Relaxed structures: Fm-3m BaF2(111) on R-3m SnSb2Te4(0001)

1 cell of BaF2(111) on 1 of SnSb2Te4(0001), with [1-10] along [1-210]; the film is strained by −0.4% and −0.4% in the plane and +0.5% along its normal. The learned potential PET-MAD placed the film on the substrate, for up to three pairs of terminations. DFT then relaxed up to 6 Å on each side of the interface, with the rest of the substrate held and the rest of the film rigid, and the same atoms of each slab alone.

The strained slab of Fm-3m BaF2(111) alone (6 Ba and 12 F atoms), relaxed in r2SCAN+rVV10:
18
Lattice="4.3329 0 0 -2.1665 3.7524 0 0 0 33.6" pbc="T T F"
F 0.027 2.402 7.027
Ba 2.192 1.152 7.861
F 2.194 3.653 8.78
F 2.193 1.155 10.515
Ba 2.192 3.656 11.434
F 0.028 2.406 12.344
F 2.194 3.656 14.116
Ba 0.028 2.405 15.015
F 2.194 1.155 15.915
F 0.028 2.405 17.687
Ba 2.194 1.155 18.586
F 2.194 3.656 19.485
F 2.195 1.155 21.257
Ba 2.19 3.656 22.168
F 0.029 2.407 23.086
F 2.193 3.653 24.818
Ba 0.025 2.4 25.735
F 2.195 1.153 26.573
